Relaxed structures from a DFT study of interstitial H in amorphous In-Ga oxide (In:Ga = 1:1)

They can include metastable forms and reference structures, such as a clean host or a free molecule. Learned potentials proposed many of the starting structures, and made any amorphous part.

A periodic cell (Ga36HIn36O108, charge -1), relaxed in HSE06:
181
Lattice="13.2311 0 0 0 13.2311 0 0 0 13.2311" pbc="T T T"
O 8.265 9.668 0.013
O 3.208 11.766 0.015
In 3.047 0.705 0.076
Ga 0.873 3.429 0.078
O 6.648 3.96 0.154
O 6.843 6.84 0.225
In 11.298 1.134 0.311
O 9.065 5.049 0.341
In 4.814 10.58 0.467
O 4.241 8.55 0.843
In 10.932 4.365 0.855
O 12.517 5.582 0.942
O 12.799 2.567 1.058
O 1.838 4.598 1.074
O 9.339 11.805 1.122
Ga 0.24 9.136 1.244
O 4.632 5.698 1.315
O 1.775 7.582 1.313
Ga 7.566 5.188 1.373
O 6.284 11.587 1.473
O 12.336 13.082 1.497
In 5.974 2.505 1.564
O 11.873 10.107 1.71
O 2.013 0.746 1.874
O 9.802 1.345 1.89
In 5.6 7.435 1.996
In 7.917 10.372 1.985
Ga 3.391 4.614 2.067
O 1.566 10.002 2.209
O 4.068 2.927 2.302
Ga 2.974 8.813 2.312
In 0.724 6.02 2.418
O 4.224 0.046 2.568
Ga 9.362 12.901 2.584
O 7.165 3.868 2.724
O 4.013 10.409 2.697
Ga 12.134 11.639 2.691
In 2.464 11.9 2.675
In 0.158 1.188 2.767
O 7.178 6.352 2.8
O 12.905 7.976 2.817
Ga 11.069 8.742 2.847
O 9.309 9.201 2.848
O 10.418 4.076 2.858
Ga 5.968 12.716 2.913
O 6.697 1.217 3.078
O 6.616 8.982 3.186
Ga 3.29 1.544 3.283
O 10.356 6.954 3.34
Ga 10.322 2.342 3.372
O 2.476 5.327 3.493
O 7.919 12.102 3.512
O 4.002 7.838 3.629
O 0.472 12.2 3.553
O 10.713 12.327 3.696
O 1.636 2.177 4.015
Ga 11.008 5.418 4.028
In 8.441 7.654 3.951
O 11.896 1.763 4.145
O 12.834 5.37 4.067
Ga 6.661 4.955 4.166
O 11.738 9.814 4.322
In 5.112 9.815 4.387
O 9.242 1.562 4.645
Ga 0.004 8.629 4.552
O 5.52 11.954 4.634
Ga 7.406 1.799 4.745
O 4.875 5.053 4.727
Ga 3.421 6.35 4.705
O 2.678 12.357 4.816
O 4.229 1.558 4.978
O 1.494 7.209 5
O 7.752 6.039 5.221
O 1.198 9.817 5.244
In 10.972 0.262 5.435
Ga 1.065 11.643 5.413
O 6.878 3.436 5.48
In 7.492 11.963 5.601
Ga 4.217 13 5.551
Ga 1.442 2.752 5.71
O 10.589 4.788 5.696
Ga 0.162 6.023 5.71
O 9.197 8.58 5.69
O 12.271 7.658 5.874
In 4.745 3.352 6.015
In 10.685 10.029 6.05
O 12.701 12.374 6.048
O 6.931 0.655 6.122
O 3.999 9.674 6.127
O 6.789 10.084 6.217
O 0.198 3.998 6.333
O 9.575 11.947 6.338
In 8.648 4.777 6.521
In 2.307 8.54 6.503
O 3.545 6.788 6.553
O 2.773 3.55 6.729
O 1.448 1.359 6.998
In 11.485 3.348 6.991
Ga 8.022 8.864 7.014
O 11.704 1.286 7.185
O 9.435 3.044 7.345
Ga 0.043 0.241 7.424
O 1.561 11.545 7.417
O 4.483 12.823 7.354
O 0.411 6.372 7.529
Ga 12.593 7.956 7.72
In 5.24 9.428 7.697
O 12.006 9.893 7.668
O 6.703 8.001 7.888
O 4.715 2.435 7.99
O 9.202 9.842 8.036
In 6.126 0.741 8.167
Ga 2.849 2.052 8.182
O 1.07 8.866 8.174
Ga 9.087 11.738 8.177
O 8.68 5.832 8.265
Ga 3.887 6.327 8.319
In 0.905 4.577 8.37
O 7.378 12.246 8.38
O 5.449 5.312 8.477
Ga 0.274 10.77 8.613
O 12.123 4.141 8.85
In 3.148 11.995 8.756
O 7.095 2.525 8.929
Ga 8.913 2.665 9.022
O 11.285 7.64 8.994
O 3.864 8.123 8.951
O 13.045 12.6 9.035
O 2.63 5.379 9.231
O 2.656 0.651 9.446
Ga 5.766 3.728 9.408
In 7.051 6.561 9.38
O 4.789 10.589 9.354
O 10.399 11.705 9.382
O 1.734 2.929 9.479
In 10.7 9.593 9.558
O 9.522 1.064 9.701
In 10.111 6.09 9.753
H 7.513 9.882 10.049
In 11.422 0.126 10.08
In 1.714 8.675 10.132
O 1.96 10.892 10.133
O 9.593 3.878 10.23
O 12.831 9.724 10.216
O 5.714 0.178 10.277
In 6.6 11.446 10.358
O 8.66 7.408 10.557
Ga 4.711 9.033 10.637
Ga 1.34 1.333 10.681
O 12.701 1.647 10.746
O 6.875 4.821 10.737
O 4.751 3.042 10.793
In 11.785 3.576 10.858
O 5.826 7.537 10.892
In 2.728 4.114 10.968
Ga 8.805 0.548 11.349
O 11.218 5.578 11.401
O 1.281 7.112 11.37
Ga 5.741 1.571 11.489
O 3.163 8.987 11.606
O 8.111 12.139 11.64
O 0.43 4.352 11.75
O 10.589 10.178 11.674
O 7.614 1.856 11.829
O 3.677 5.618 11.947
O 5.716 10.103 11.881
O 1.54 13.214 11.931
O 10.485 0.012 12.017
In 8.422 3.818 11.987
In 7.485 8.312 12.004
Ga 12.338 9.785 12.034
Ga 1.859 11.409 11.956
O 2.152 2.439 12.256
In 5.634 5.52 12.348
In 12.848 6.394 12.278
O 10.59 2.922 12.603
Ga 9.307 11.113 12.644
In 2.866 7.285 12.807
O 0.572 10.488 12.852
O 12.464 8.28 13.086
O 5.048 1.336 13.182

A periodic cell (Ga36HIn36O108, charge -1), relaxed in r2SCAN:
181
Lattice="13.2311 0 0 0 13.2311 0 0 0 13.2311" pbc="T T T"
O 8.118 9.588 0.022
In 3.036 0.699 0.057
Ga 0.877 3.413 0.051
O 6.659 3.929 0.12
O 3.15 11.744 0.09
In 11.257 1.106 0.307
O 9.064 5.077 0.302
O 6.984 6.767 0.284
In 4.831 10.621 0.526
H 10.182 7.576 0.615
In 10.948 4.388 0.815
O 4.302 8.553 0.802
O 12.561 5.571 0.882
O 12.783 2.551 1.018
O 1.864 4.584 1.023
O 9.289 11.806 1.074
Ga 0.244 9.138 1.187
O 4.733 5.685 1.332
O 1.816 7.57 1.268
Ga 7.556 5.164 1.383
O 6.311 11.653 1.476
O 12.244 13.044 1.54
In 5.977 2.509 1.563
O 11.833 10.082 1.611
O 1.975 0.74 1.852
O 9.76 1.332 1.9
Ga 3.427 4.618 2.004
In 5.671 7.454 1.986
In 7.898 10.358 1.997
O 1.547 9.962 2.227
O 4.056 2.916 2.275
Ga 2.993 8.792 2.268
In 0.739 6.002 2.377
O 4.212 0.055 2.542
In 2.439 11.892 2.613
Ga 9.356 12.869 2.574
O 7.189 3.87 2.734
O 12.891 7.942 2.731
Ga 11.049 8.693 2.741
O 4.014 10.405 2.67
Ga 12.09 11.553 2.729
In 0.117 1.162 2.759
O 10.392 4.096 2.823
O 7.248 6.373 2.843
Ga 5.96 12.744 2.93
O 9.332 9.302 2.988
O 6.677 1.243 3.117
O 6.63 9.003 3.223
Ga 3.262 1.546 3.262
Ga 10.29 2.364 3.357
O 2.482 5.295 3.437
O 10.327 6.979 3.378
O 7.904 12.115 3.523
O 0.442 12.175 3.536
O 4.027 7.834 3.586
O 10.66 12.274 3.755
O 1.6 2.195 3.975
O 12.819 5.336 4.02
Ga 10.988 5.422 4.019
O 11.866 1.783 4.146
In 8.452 7.726 4.073
Ga 6.691 5.003 4.165
O 11.826 9.853 4.177
In 5.08 9.812 4.396
Ga 0.049 8.611 4.461
O 4.885 5.034 4.637
Ga 3.433 6.332 4.621
O 5.493 11.962 4.636
O 9.234 1.595 4.67
Ga 7.397 1.825 4.771
O 2.643 12.348 4.778
O 1.495 7.207 4.899
O 4.197 1.556 4.969
O 7.7 6.123 5.299
O 1.183 9.789 5.272
Ga 1.025 11.616 5.37
In 10.913 0.319 5.462
O 6.893 3.477 5.499
Ga 4.166 12.993 5.538
Ga 0.168 6.03 5.647
In 7.461 11.952 5.604
Ga 1.397 2.781 5.666
O 10.532 4.802 5.684
O 12.263 7.647 5.776
O 9.263 8.717 5.826
In 10.758 10.229 5.865
In 4.717 3.386 5.977
O 12.599 12.319 6.016
O 6.936 0.665 6.147
O 3.938 9.681 6.111
O 6.762 10.074 6.237
O 0.159 4.034 6.322
O 3.55 6.7 6.447
O 9.495 11.939 6.436
In 2.29 8.452 6.534
In 8.588 4.8 6.565
O 2.727 3.595 6.683
O 1.421 1.367 6.929
In 11.46 3.368 6.978
Ga 8.025 8.927 7.118
O 11.72 1.294 7.208
O 9.415 3.04 7.333
O 4.47 12.771 7.34
Ga 0.064 0.187 7.382
O 1.462 11.633 7.368
O 0.499 6.46 7.454
Ga 12.536 7.994 7.62
O 11.866 9.899 7.606
In 5.179 9.365 7.681
O 4.667 2.456 7.936
O 6.693 8.002 7.948
In 6.062 0.806 8.134
Ga 2.798 2.096 8.127
O 0.959 8.957 8.129
Ga 3.905 6.288 8.228
O 8.663 5.876 8.306
Ga 9.011 11.744 8.3
In 0.885 4.648 8.353
O 5.497 5.358 8.435
O 8.833 9.862 8.475
O 7.296 12.294 8.522
Ga 0.17 10.761 8.585
O 3.624 8.113 8.68
In 3.083 12.007 8.709
O 12.053 4.282 8.843
O 7.069 2.563 8.913
O 11.305 7.61 8.943
Ga 8.892 2.631 9.004
O 13.056 12.61 9.031
O 2.661 5.375 9.198
O 2.619 0.679 9.378
O 1.679 2.955 9.435
Ga 5.8 3.823 9.407
O 4.883 10.491 9.39
O 10.439 11.685 9.367
In 7.122 6.687 9.534
O 9.47 0.998 9.628
In 10.633 9.539 9.564
In 10.211 5.994 9.681
In 11.418 0.133 10.037
In 1.878 8.636 9.981
O 1.988 10.865 10.092
O 5.518 0.333 10.246
O 9.61 3.818 10.217
O 12.737 9.814 10.178
In 6.383 11.691 10.398
Ga 1.336 1.332 10.645
O 12.695 1.649 10.74
O 6.92 4.846 10.736
O 8.837 7.333 10.707
O 4.744 3.131 10.762
Ga 4.884 9.11 10.85
In 11.786 3.557 10.857
In 2.726 4.13 10.942
O 5.672 7.472 10.864
O 1.341 7.107 11.246
Ga 8.796 0.482 11.303
O 11.211 5.549 11.449
Ga 5.697 1.68 11.493
O 8.139 12.015 11.46
O 3.207 9.034 11.585
O 0.457 4.349 11.706
O 10.506 10.038 11.723
O 7.596 1.788 11.788
O 5.688 10.412 11.878
Ga 1.882 11.373 11.93
O 1.578 13.186 11.865
O 10.469 0.01 11.979
In 8.427 3.759 11.986
O 3.678 5.561 12.033
Ga 12.325 9.822 11.997
O 2.147 2.419 12.216
In 12.911 6.39 12.204
In 5.678 5.633 12.312
O 10.543 2.902 12.604
Ga 9.187 10.985 12.638
In 2.885 7.304 12.739
In 8.824 7.653 12.762
O 0.544 10.546 12.845
O 12.566 8.28 12.989
O 5.039 1.344 13.175

A periodic cell (Ga36HIn36O108, charge -1), relaxed in HSE06:
181
Lattice="13.2311 0 0 0 13.2311 0 0 0 13.2311" pbc="T T T"
Ga 0.88 3.431 0.045
O 8.122 9.585 0.02
In 3.026 0.705 0.052
O 6.624 3.925 0.115
O 3.164 11.76 0.062
In 11.274 1.138 0.307
O 9.024 5.043 0.308
O 6.958 6.761 0.29
H 10.167 7.507 0.543
In 4.814 10.624 0.529
In 10.92 4.441 0.808
O 4.3 8.558 0.811
O 12.559 5.575 0.874
O 12.823 2.531 1.011
O 1.854 4.582 1.045
O 9.277 11.788 1.069
Ga 0.233 9.145 1.196
O 1.815 7.562 1.264
Ga 7.509 5.16 1.378
O 4.731 5.677 1.351
O 6.296 11.623 1.497
O 12.259 13.064 1.522
In 5.957 2.51 1.567
O 11.839 10.087 1.645
O 1.993 0.726 1.854
O 9.763 1.323 1.883
Ga 3.418 4.62 2.016
In 5.648 7.447 2
In 7.893 10.348 1.992
O 1.56 9.971 2.185
O 4.051 2.918 2.292
Ga 2.985 8.789 2.26
In 0.734 6.009 2.377
O 4.21 0.042 2.564
In 2.441 11.889 2.631
Ga 9.355 12.864 2.553
In 0.138 1.176 2.733
O 7.163 3.868 2.724
O 12.899 7.954 2.748
O 4 10.403 2.675
Ga 12.103 11.588 2.7
O 10.416 4.09 2.814
O 7.223 6.366 2.846
Ga 11.054 8.707 2.782
Ga 5.957 12.738 2.931
O 9.311 9.258 2.951
O 6.675 1.236 3.106
O 6.617 8.995 3.224
Ga 3.268 1.536 3.269
Ga 10.295 2.354 3.334
O 2.477 5.314 3.441
O 10.337 6.973 3.388
O 7.912 12.111 3.515
O 0.451 12.168 3.527
O 4.012 7.831 3.583
O 10.669 12.278 3.722
O 1.607 2.173 3.986
Ga 10.998 5.414 4.019
O 12.825 5.354 4.027
O 11.87 1.762 4.099
In 8.45 7.697 4.052
Ga 6.683 4.98 4.169
O 11.797 9.826 4.22
In 5.072 9.81 4.381
Ga 0.035 8.599 4.493
Ga 3.436 6.328 4.629
O 5.499 11.948 4.636
O 9.243 1.59 4.651
O 4.884 5.026 4.66
Ga 7.405 1.806 4.767
O 2.647 12.331 4.791
O 1.479 7.21 4.934
O 4.202 1.535 4.974
O 7.723 6.086 5.279
O 1.182 9.786 5.267
In 10.935 0.306 5.416
Ga 1.026 11.61 5.372
O 6.882 3.449 5.484
Ga 4.173 12.975 5.542
In 7.472 11.942 5.581
Ga 1.403 2.769 5.673
O 10.552 4.796 5.685
Ga 0.162 6.026 5.667
O 12.256 7.641 5.809
O 9.225 8.696 5.809
In 10.726 10.172 5.893
In 4.724 3.356 5.965
O 12.627 12.342 6.007
O 6.947 0.641 6.143
O 3.966 9.642 6.102
O 0.172 4.024 6.326
O 6.769 10.099 6.267
O 9.5 11.913 6.415
O 3.525 6.689 6.45
In 2.295 8.462 6.532
In 8.621 4.823 6.571
O 2.746 3.564 6.678
O 1.416 1.367 6.944
In 11.465 3.373 6.986
O 11.704 1.308 7.144
Ga 8.015 8.935 7.12
Ga 0.035 0.218 7.372
O 9.422 3.078 7.356
O 1.472 11.592 7.377
O 4.466 12.76 7.35
O 0.452 6.426 7.481
O 11.872 9.897 7.603
Ga 12.537 7.975 7.652
In 5.183 9.366 7.687
O 4.681 2.44 7.926
O 6.694 8.006 7.95
In 6.071 0.796 8.136
Ga 2.809 2.101 8.126
O 0.961 8.934 8.135
Ga 3.889 6.284 8.224
O 8.66 5.88 8.316
Ga 9.011 11.748 8.277
In 0.878 4.633 8.367
O 8.871 9.866 8.445
O 5.478 5.359 8.457
Ga 0.165 10.761 8.559
O 7.317 12.317 8.557
O 3.62 8.112 8.655
In 3.054 12.033 8.704
O 12.074 4.23 8.847
O 7.074 2.557 8.917
Ga 8.895 2.654 9.019
O 11.28 7.636 8.963
O 13.038 12.616 9.001
O 2.644 5.382 9.203
O 2.614 0.69 9.377
O 1.705 2.966 9.439
Ga 5.801 3.813 9.404
O 4.947 10.457 9.409
O 10.429 11.716 9.357
In 7.098 6.675 9.524
In 10.656 9.584 9.553
O 9.501 1.039 9.652
In 10.174 6.036 9.715
In 1.92 8.649 9.971
In 11.428 0.138 10.053
O 2.032 10.87 10.107
O 9.598 3.842 10.241
O 12.738 9.853 10.164
O 5.529 0.336 10.255
In 6.389 11.704 10.417
Ga 1.34 1.359 10.648
O 12.701 1.666 10.716
O 6.902 4.841 10.739
O 8.782 7.31 10.723
O 4.742 3.126 10.754
In 11.785 3.574 10.861
In 2.741 4.138 10.941
O 5.684 7.469 10.869
Ga 4.926 9.116 10.87
Ga 8.809 0.493 11.303
O 1.326 7.159 11.256
O 11.235 5.572 11.423
Ga 5.694 1.682 11.499
O 8.152 12.028 11.465
O 3.243 9.009 11.571
O 0.459 4.368 11.708
O 10.518 10.063 11.708
O 7.598 1.791 11.792
O 5.699 10.429 11.9
Ga 1.877 11.398 11.928
O 1.584 13.208 11.861
O 10.485 0.049 11.984
In 8.399 3.76 11.985
O 3.67 5.572 12.044
Ga 12.335 9.826 11.982
O 2.15 2.437 12.212
In 12.914 6.407 12.206
In 5.668 5.639 12.304
O 10.582 2.938 12.617
Ga 9.185 10.977 12.633
In 2.874 7.318 12.734
In 8.777 7.653 12.761
O 0.539 10.562 12.827
O 12.565 8.297 12.992
O 5.022 1.353 13.176

A periodic cell (Ga36HIn36O108, charge -1), relaxed in r2SCAN:
181
Lattice="13.2311 0 0 0 13.2311 0 0 0 13.2311" pbc="T T T"
Ga 0.819 3.45 0.016
O 8.119 9.641 0.036
In 3.064 0.702 0.073
O 3.186 11.72 0.098
O 6.707 3.956 0.174
In 11.249 1.099 0.316
O 9.125 5.128 0.326
H 11.169 7.933 0.261
O 6.992 6.766 0.379
In 4.853 10.542 0.467
O 12.55 5.581 0.702
O 10.352 7.752 0.812
O 4.289 8.508 0.816
In 10.989 4.339 0.909
O 12.754 2.583 1.047
O 1.848 4.62 0.956
Ga 0.233 9.141 1.149
O 9.277 11.826 1.082
O 4.716 5.666 1.31
O 1.775 7.592 1.258
Ga 7.613 5.171 1.45
O 11.831 10.092 1.54
O 6.287 11.617 1.461
O 12.217 13.034 1.547
In 5.976 2.539 1.591
O 1.96 0.737 1.836
O 9.747 1.363 1.901
Ga 3.391 4.618 1.985
In 7.896 10.373 2.031
In 5.624 7.425 2.052
O 1.521 9.958 2.216
O 4.034 2.923 2.263
In 0.684 6.008 2.287
Ga 2.976 8.794 2.251
O 4.204 0.064 2.513
Ga 10.906 8.579 2.477
In 2.435 11.883 2.578
Ga 9.347 12.894 2.572
O 12.819 7.928 2.663
O 3.997 10.397 2.659
Ga 12.068 11.501 2.746
In 0.102 1.126 2.771
O 7.202 3.876 2.786
O 10.354 4.098 2.875
O 7.22 6.369 2.915
Ga 5.944 12.739 2.901
O 6.663 1.242 3.115
O 9.319 9.354 3.075
Ga 3.248 1.541 3.248
O 6.61 8.999 3.251
Ga 10.278 2.356 3.386
O 2.452 5.316 3.399
O 10.254 6.98 3.464
O 7.885 12.133 3.509
O 0.439 12.182 3.51
O 3.99 7.837 3.606
O 10.645 12.302 3.749
O 1.59 2.18 3.961
O 12.789 5.352 3.96
Ga 10.957 5.445 4.051
In 8.414 7.755 4.13
O 11.828 9.938 4.106
O 11.858 1.784 4.163
Ga 6.681 4.999 4.238
Ga 13.198 8.655 4.359
In 5.044 9.823 4.389
Ga 3.379 6.334 4.649
O 5.482 11.963 4.62
O 9.218 1.592 4.689
O 4.852 5.065 4.685
Ga 7.378 1.834 4.776
O 2.648 12.348 4.752
O 1.509 7.174 4.897
O 4.179 1.565 4.954
O 1.165 9.789 5.169
Ga 1.028 11.622 5.337
O 7.68 6.131 5.379
In 10.903 0.302 5.463
O 6.851 3.467 5.513
Ga 4.161 13.005 5.526
Ga 0.146 6.027 5.598
In 7.443 11.951 5.59
Ga 1.405 2.764 5.652
O 10.573 4.853 5.737
O 12.272 7.684 5.707
In 10.744 10.196 5.791
O 9.27 8.688 5.883
In 4.708 3.379 5.988
O 12.634 12.352 5.998
O 6.93 0.661 6.148
O 3.928 9.706 6.13
O 0.16 4.016 6.263
O 6.769 10.066 6.253
In 2.248 8.503 6.438
O 9.483 11.908 6.413
O 3.556 6.791 6.519
O 2.714 3.589 6.692
In 8.662 4.918 6.666
O 1.426 1.358 6.927
In 11.475 3.356 6.962
O 11.691 1.283 7.212
Ga 8.03 8.932 7.159
O 1.507 11.555 7.334
O 4.46 12.82 7.324
Ga 0.047 0.211 7.372
O 9.421 3.104 7.37
O 0.388 6.404 7.424
O 11.895 9.917 7.542
Ga 12.525 7.995 7.558
In 5.19 9.335 7.671
O 4.677 2.456 7.945
O 6.717 7.988 7.995
In 6.072 0.817 8.143
Ga 2.819 2.05 8.126
O 0.993 8.902 8.099
In 0.938 4.614 8.292
Ga 3.952 6.324 8.287
Ga 8.994 11.738 8.268
O 5.54 5.374 8.485
O 8.795 5.9 8.454
O 8.799 9.876 8.527
Ga 0.188 10.747 8.509
O 7.306 12.322 8.538
In 3.116 11.955 8.688
O 12.136 4.16 8.836
O 11.24 7.67 8.829
O 3.804 8.109 8.938
O 7.103 2.573 8.955
Ga 8.926 2.696 9.047
O 13.07 12.58 8.992
O 2.675 5.368 9.176
O 4.852 10.546 9.315
O 10.433 11.696 9.323
O 2.631 0.632 9.366
O 1.714 2.928 9.437
Ga 5.846 3.84 9.447
In 10.649 9.569 9.524
In 7.196 6.679 9.591
O 9.539 1.075 9.678
In 10.389 6.058 9.862
In 11.437 0.077 10.046
In 1.794 8.624 10.017
O 12.762 9.804 10.131
O 2.014 10.839 10.102
O 5.545 0.323 10.263
O 9.687 3.875 10.292
In 6.366 11.649 10.392
Ga 1.382 1.303 10.649
Ga 4.79 8.984 10.732
O 12.732 1.539 10.766
O 4.776 3.119 10.773
In 11.792 3.399 10.787
O 6.954 4.838 10.795
O 8.917 7.317 10.807
In 2.785 4.091 10.906
O 5.794 7.455 10.965
O 1.231 7.04 11.216
Ga 8.795 0.483 11.294
Ga 5.724 1.664 11.505
O 8.126 12.02 11.456
O 3.163 8.955 11.604
O 0.287 4.285 11.654
O 10.526 10.088 11.695
O 7.618 1.797 11.814
O 5.629 10.306 11.783
In 12.614 6.337 11.884
Ga 1.938 11.355 11.927
O 1.643 13.173 11.878
In 8.438 3.765 12.043
O 3.685 5.563 11.979
Ga 12.343 9.853 11.953
O 10.459 13.216 11.993
O 2.124 2.444 12.209
In 5.679 5.653 12.364
O 10.573 2.932 12.604
Ga 9.217 11.032 12.64
In 2.76 7.223 12.721
In 8.681 7.714 12.796
O 0.581 10.509 12.811
O 12.553 8.261 12.891
O 5.053 1.372 13.187

A periodic cell (Ga36HIn36O108, charge -1), relaxed in HSE06:
181
Lattice="13.2311 0 0 0 13.2311 0 0 0 13.2311" pbc="T T T"
In 3.05 0.716 0.071
O 8.14 9.628 0.061
O 3.176 11.744 0.103
O 6.691 3.956 0.166
In 11.256 1.119 0.33
O 9.104 5.13 0.335
H 11.169 7.949 0.276
O 6.978 6.767 0.386
In 4.824 10.584 0.546
O 12.54 5.591 0.697
O 10.364 7.76 0.83
O 4.301 8.53 0.823
In 10.975 4.369 0.901
O 1.836 4.622 0.946
O 12.771 2.573 1.028
Ga 0.224 9.148 1.145
O 9.27 11.813 1.087
O 1.778 7.584 1.227
O 4.711 5.66 1.302
Ga 7.586 5.171 1.448
O 6.292 11.607 1.511
O 12.221 13.046 1.549
In 5.964 2.543 1.594
O 11.836 10.095 1.558
O 1.968 0.73 1.836
O 9.747 1.349 1.898
Ga 3.379 4.612 1.967
In 7.899 10.368 2.045
In 5.606 7.416 2.059
Ga 2.969 8.78 2.23
O 1.534 9.956 2.182
O 4.027 2.918 2.267
In 0.677 6.018 2.274
O 4.194 0.044 2.529
Ga 10.918 8.589 2.505
In 2.425 11.879 2.597
Ga 9.35 12.884 2.568
O 12.834 7.934 2.666
O 3.978 10.394 2.673
Ga 12.08 11.508 2.74
In 0.112 1.132 2.753
O 7.2 3.869 2.762
O 10.38 4.088 2.869
O 7.194 6.358 2.921
Ga 5.937 12.741 2.923
O 6.655 1.237 3.107
O 9.304 9.33 3.081
Ga 3.248 1.527 3.25
O 6.598 8.988 3.26
Ga 10.277 2.347 3.374
O 2.437 5.322 3.371
O 10.255 6.974 3.471
O 7.897 12.134 3.521
O 0.447 12.167 3.506
O 3.975 7.819 3.577
O 10.652 12.288 3.733
O 1.591 2.162 3.966
Ga 10.972 5.441 4.041
O 12.797 5.364 3.955
O 11.857 1.762 4.127
In 8.405 7.726 4.115
O 11.818 9.904 4.115
Ga 6.681 4.952 4.241
Ga 13.209 8.629 4.385
In 5.032 9.808 4.38
Ga 3.38 6.308 4.613
O 5.482 11.94 4.626
O 9.222 1.583 4.679
O 4.85 5.031 4.652
Ga 7.379 1.798 4.776
O 2.648 12.311 4.768
O 1.475 7.185 4.899
O 4.166 1.516 4.956
O 1.166 9.768 5.199
Ga 1.027 11.596 5.346
In 10.917 0.282 5.425
O 7.713 6.074 5.357
O 6.8 3.41 5.47
Ga 4.157 12.964 5.543
Ga 0.135 6.026 5.607
In 7.446 11.931 5.579
Ga 1.401 2.758 5.65
O 10.627 4.877 5.746
O 12.253 7.676 5.731
In 10.709 10.134 5.775
In 4.702 3.334 5.949
O 9.225 8.658 5.879
O 12.656 12.367 5.988
O 3.959 9.622 6.115
O 6.932 0.626 6.15
O 0.17 4.013 6.27
O 6.768 10.09 6.301
O 9.48 11.873 6.393
O 3.504 6.69 6.453
In 2.261 8.461 6.47
O 2.731 3.556 6.673
In 8.763 5.031 6.707
O 1.408 1.362 6.931
In 11.482 3.359 6.967
O 11.664 1.294 7.151
Ga 8.015 8.946 7.173
O 1.505 11.518 7.346
O 4.464 12.745 7.347
Ga 0.013 0.242 7.356
O 9.427 3.185 7.391
O 0.362 6.388 7.437
O 11.862 9.921 7.517
Ga 12.513 7.985 7.578
In 5.18 9.312 7.696
O 4.675 2.407 7.903
O 6.717 7.972 7.987
In 6.067 0.807 8.144
Ga 2.816 2.066 8.107
O 0.957 8.898 8.1
Ga 3.922 6.277 8.218
Ga 8.989 11.74 8.243
In 0.913 4.615 8.315
O 5.524 5.381 8.504
O 8.822 5.961 8.503
O 8.809 9.884 8.524
Ga 0.14 10.744 8.457
O 7.33 12.363 8.582
O 3.667 8.081 8.715
In 3.056 11.992 8.691
O 12.148 4.108 8.838
O 11.236 7.709 8.868
O 7.107 2.576 8.956
O 13.051 12.589 8.956
Ga 8.928 2.721 9.052
O 2.665 5.354 9.168
O 10.416 11.733 9.311
O 2.616 0.656 9.356
O 1.731 2.942 9.435
O 4.984 10.419 9.412
Ga 5.884 3.862 9.457
In 10.658 9.62 9.517
In 7.191 6.704 9.604
O 9.576 1.124 9.699
In 10.383 6.125 9.944
In 1.904 8.619 9.952
In 11.449 0.074 10.057
O 12.742 9.897 10.107
O 2.108 10.835 10.136
O 5.542 0.325 10.271
O 9.672 3.897 10.314
In 6.396 11.682 10.422
Ga 1.378 1.339 10.644
O 12.732 1.555 10.737
O 4.798 3.116 10.751
In 11.762 3.397 10.787
O 6.947 4.864 10.805
In 2.843 4.078 10.878
O 8.877 7.318 10.863
Ga 4.915 9.079 10.878
O 5.793 7.484 10.959
O 1.223 7.104 11.193
Ga 8.823 0.504 11.296
Ga 5.731 1.664 11.508
O 8.155 12.042 11.473
O 3.233 8.903 11.564
O 0.225 4.301 11.656
O 10.536 10.114 11.69
O 7.623 1.804 11.81
In 12.629 6.361 11.88
Ga 12.357 9.864 11.926
O 5.674 10.415 11.903
Ga 1.935 11.386 11.933
O 1.659 13.204 11.865
O 10.487 0.027 11.996
In 8.428 3.774 12.05
O 3.687 5.563 11.972
O 2.119 2.476 12.187
In 5.672 5.665 12.373
O 10.568 2.953 12.623
Ga 9.215 11.018 12.649
In 2.744 7.224 12.686
In 8.684 7.704 12.843
O 0.581 10.523 12.792
O 12.548 8.282 12.882
O 5.031 1.391 13.182
Ga 0.805 3.471 13.224
